Relaxed crystal structures

InSnO3F (P42/m), relaxed in r2SCAN:
{"group": "P4_2/m", "cell": {"a": 10.834, "c": 3.27}, "sites": [["In", "4j", 0.8484, 0.1907, 0], ["Sn", "4j", 0.3375, 0.3533, 0], ["F", "4j", 0.0443, 0.1478, 0], ["O", "4j", 0.6532, 0.2169, 0], ["O", "4j", 0.3047, 0.1592, 0], ["O", "4j", 0.3443, 0.5409, 0]]}

InSnO3F (P42/m), relaxed in r2SCAN:
{"group": "P4_2/m", "cell": {"a": 9.684, "c": 3.268}, "sites": [["In", "4j", -0.0063, 0.2733, 0], ["Sn", "4j", 0.4979, 0.2569, 0], ["F", "4j", 0.8532, 0.0886, 0], ["O", "4j", 0.1614, 0.407, 0], ["O", "4j", 0.6482, 0.4048, 0], ["O", "4j", 0.3454, 0.1118, 0]]}

InPO4 (Cmcm), relaxed in PBEsol:
{"group": "Cmcm", "cell": {"a": 5.334, "b": 8.048, "c": 6.82}, "sites": [["In", "4a", 0, 0, 0], ["P", "4c", 0, 0.3518, 0.25], ["O", "8f", 0, 0.2534, 0.0594], ["O", "8g", 0.2397, 0.4666, 0.25]]}

InPO4 (I41/amd), relaxed in PBEsol:
{"group": "I4_1/amd", "origin": 2, "cell": {"a": 6.714, "c": 5.895}, "sites": [["In", "4a", 0, 0.75, 0.125], ["P", "4b", 0, 0.25, 0.375], ["O", "16h", 0, 0.0722, 0.2068]]}

TbIn(PO4)2 (I-4m2), relaxed in r2SCAN:
{"group": "I-4m2", "cell": {"a": 6.833, "c": 5.956}, "sites": [["Tb", "2a", 0, 0, 0], ["In", "2c", 0, 0.5, 0.25], ["P", "2b", 0, 0, 0.5], ["P", "2d", 0, 0.5, 0.75], ["O", "8i", 0.1774, 0, 0.6607], ["O", "8i", 0.3263, 0, 0.085]]}
